Relaxed structures: P63/mmc Mg(0001) on R-3c Fe2O3(0001)

7 cells of Mg(0001) on 3 of Fe2O3(0001), with [1-540] along [10-10]; the film is strained by +4.0% and +4.0% in the plane and −1.9% along its normal. The learned potential PET-MAD placed the film on the substrate, for up to three pairs of terminations. DFT then relaxed up to 6 Å on each side of the interface, with the rest of the substrate held and the rest of the film rigid, and the same atoms of each slab alone.

The interface (Fe60Mg35O90), relaxed in r2SCAN+rVV10:
185
Lattice="0 8.6473 0 -7.4888 -4.3237 0 0 0 46.08" pbc="T T F"
Fe -4.992 0.001 6.682
Fe 0 0.001 6.682
Fe -2.496 4.325 6.682
O -6.549 -2.823 6.808
O -4.163 -1.563 6.808
O -6.761 0.063 6.807
O -1.768 0.063 6.807
O -4.053 1.501 6.808
O -6.659 2.761 6.808
O -1.666 2.761 6.808
O -4.265 4.386 6.807
O -1.556 5.824 6.808
Fe -2.496 -1.441 7.69
Fe -4.992 2.882 7.69
Fe 0 2.882 7.69
Fe -4.993 -2.882 8.049
Fe -2.496 1.441 8.049
Fe 0 5.765 8.049
O -5.944 -1.443 9.043
O -3.267 -0.103 9.043
O -5.766 1.544 9.041
O -0.773 1.544 9.041
O -3.448 2.88 9.043
O -5.763 4.221 9.043
O -0.77 4.221 9.043
O -3.27 5.868 9.041
O -0.952 7.204 9.043
Fe -4.993 -0.001 9.909
Fe 0 -0.001 9.909
Fe -2.497 4.323 9.909
Fe -2.497 -1.441 10.452
Fe -4.993 2.882 10.452
Fe -0.001 2.882 10.452
O -6.722 -2.995 11.288
O -4.225 -1.329 11.288
O -6.527 0 11.288
O -1.534 0 11.288
O -4.225 1.329 11.288
O -6.722 2.995 11.288
O -1.729 2.995 11.288
O -4.03 4.324 11.288
O -1.729 5.652 11.288
Fe -4.992 -2.882 12.124
Fe -2.496 1.441 12.124
Fe 0 5.765 12.124
Fe -4.992 0 12.736
Fe 0 0 12.736
Fe -2.496 4.324 12.736
O -5.76 -1.554 13.571
O -3.263 0.113 13.571
O -5.955 1.441 13.571
O -0.962 1.441 13.571
O -3.263 2.77 13.571
O -5.76 4.436 13.571
O -0.767 4.436 13.571
O -3.458 5.765 13.571
O -0.767 7.093 13.571
Fe -2.496 -1.441 14.407
Fe -4.992 2.882 14.407
Fe 0 2.882 14.407
Fe -4.992 -2.882 15.019
Fe -2.496 1.441 15.019
Fe 0 5.765 15.019
O -6.722 -2.77 15.854
O -4.03 -1.441 15.854
O -6.722 -0.113 15.854
O -1.729 -0.113 15.854
O -4.225 1.554 15.854
O -6.527 2.882 15.854
O -1.534 2.882 15.854
O -4.225 4.211 15.854
O -1.729 5.878 15.854
Fe -4.992 0 16.69
Fe 0 0 16.69
Fe -2.496 4.324 16.69
Fe -2.496 -1.441 17.302
Fe -4.992 2.882 17.302
Fe 0 2.882 17.302
O -5.76 -1.329 18.137
O -3.458 0 18.137
O -5.76 1.329 18.137
O -0.767 1.329 18.137
O -3.263 2.995 18.137
O -5.955 4.324 18.137
O -0.962 4.324 18.137
O -3.263 5.652 18.137
O -0.767 7.319 18.137
Fe -4.992 -2.882 18.973
Fe -2.496 1.441 18.973
Fe 0 5.765 18.973
Fe -4.992 0 19.584
Fe 0 0 19.584
Fe -2.496 4.324 19.584
O -6.527 -2.882 20.42
O -4.225 -1.554 20.42
O -6.722 0.113 20.42
O -1.729 0.113 20.42
O -4.03 1.441 20.42
O -6.722 2.77 20.42
O -1.729 2.77 20.42
O -4.225 4.436 20.42
O -1.534 5.765 20.42
Fe -2.496 -1.441 21.256
Fe -4.992 2.882 21.256
Fe 0 2.882 21.256
Fe -4.992 -2.882 21.867
Fe -2.496 1.441 21.867
Fe 0 5.765 21.867
O -5.955 -1.441 22.703
O -3.263 -0.113 22.703
O -5.76 1.554 22.703
O -0.767 1.554 22.703
O -3.458 2.882 22.703
O -5.76 4.211 22.703
O -0.767 4.211 22.703
O -3.263 5.878 22.703
O -0.962 7.206 22.703
Fe -4.992 -0.011 23.521
Fe -7.486 4.319 23.533
Fe -2.494 4.316 23.515
Fe -2.503 -1.435 24.149
Fe -5.006 2.87 24.134
Fe -0.02 2.889 24.142
O -6.719 -2.942 25.011
O -6.592 0.003 25.002
O -1.557 -0.002 24.97
O -4.047 4.307 24.954
O -4.205 -1.316 25.088
O -4.221 1.385 25.062
O -6.683 3.007 25.052
O -1.714 3.028 25.052
O -1.724 5.718 25.059
Fe -2.397 1.482 25.904
Fe -4.921 5.757 25.876
Fe -7.412 1.519 25.958
Fe -5.108 0.169 26.275
Fe -0.088 0.174 26.332
Fe -2.599 4.503 26.277
O -5.828 4.677 27.336
O -0.722 7.357 27.426
O -0.971 1.528 27.454
O -3.446 0.38 27.586
O -5.953 1.489 27.626
O -0.945 4.705 27.616
O -5.686 -1.174 27.689
O -3.162 3.139 27.675
O -3.455 5.811 27.651
Fe -2.526 -1.233 27.755
Fe -5.014 3.09 27.814
Fe -0.053 3.079 27.801
Mg -5.151 -2.751 28.743
Mg -2.428 1.618 28.768
Mg -0.049 6.107 28.781
Mg -4.995 0.24 28.953
Mg -2.51 4.562 28.957
Mg -0.058 0.206 30.176
Mg -2.711 -1.299 30.769
Mg -4.905 2.968 30.752
Mg -0.021 3.255 30.751
Mg -5.292 -2.922 31.747
Mg -2.235 1.558 31.758
Mg -0.122 6.284 31.769
Mg -5.03 0.186 31.932
Mg -2.541 4.527 31.919
Mg -5.369 -1.686 34.303
Mg -0.02 0.167 34.303
Mg -3.23 0.785 34.303
Mg -6.439 1.402 34.303
Mg -1.09 3.255 34.303
Mg -4.3 3.873 34.303
Mg -2.16 6.344 34.303
Mg -3.585 -1.074 36.869
Mg -6.795 -0.456 36.869
Mg -1.446 1.397 36.869
Mg -4.655 2.015 36.869
Mg -2.515 4.485 36.869
Mg -5.725 5.103 36.869
Mg -0.376 6.956 36.869
Mg -5.368 -1.687 39.435
Mg -0.019 0.166 39.435
Mg -3.228 0.783 39.435
Mg -6.438 1.401 39.435
Mg -1.089 3.254 39.435
Mg -4.298 3.872 39.435
Mg -2.159 6.342 39.435

The strained slab of P63/mmc Mg(0001) alone (Mg35), relaxed in r2SCAN+rVV10:
35
Lattice="0 8.6473 0 -7.4888 -4.3237 0 0 0 24" pbc="T T F"
Mg -5.391 -1.864 6.889
Mg -0.042 -0.01 6.888
Mg -3.252 0.609 6.889
Mg -6.46 1.224 6.888
Mg -1.111 3.08 6.886
Mg -4.322 3.695 6.885
Mg -2.182 6.167 6.887
Mg -3.608 -1.242 9.443
Mg -6.818 -0.627 9.443
Mg -1.469 1.228 9.443
Mg -4.682 1.846 9.441
Mg -2.541 4.313 9.442
Mg -5.746 4.931 9.444
Mg -0.401 6.784 9.443
Mg -5.393 -1.865 11.983
Mg -0.044 -0.012 11.983
Mg -3.253 0.606 11.983
Mg -6.463 1.224 11.983
Mg -1.114 3.077 11.983
Mg -4.323 3.694 11.983
Mg -2.184 6.165 11.983
Mg -3.609 -1.252 14.549
Mg -6.818 -0.635 14.549
Mg -1.469 1.218 14.549
Mg -4.679 1.836 14.549
Mg -2.539 4.307 14.549
Mg -5.749 4.924 14.549
Mg -0.4 6.777 14.549
Mg -5.392 -1.866 17.115
Mg -0.043 -0.013 17.115
Mg -3.252 0.605 17.115
Mg -6.462 1.222 17.115
Mg -1.113 3.075 17.115
Mg -4.322 3.693 17.115
Mg -2.182 6.164 17.115
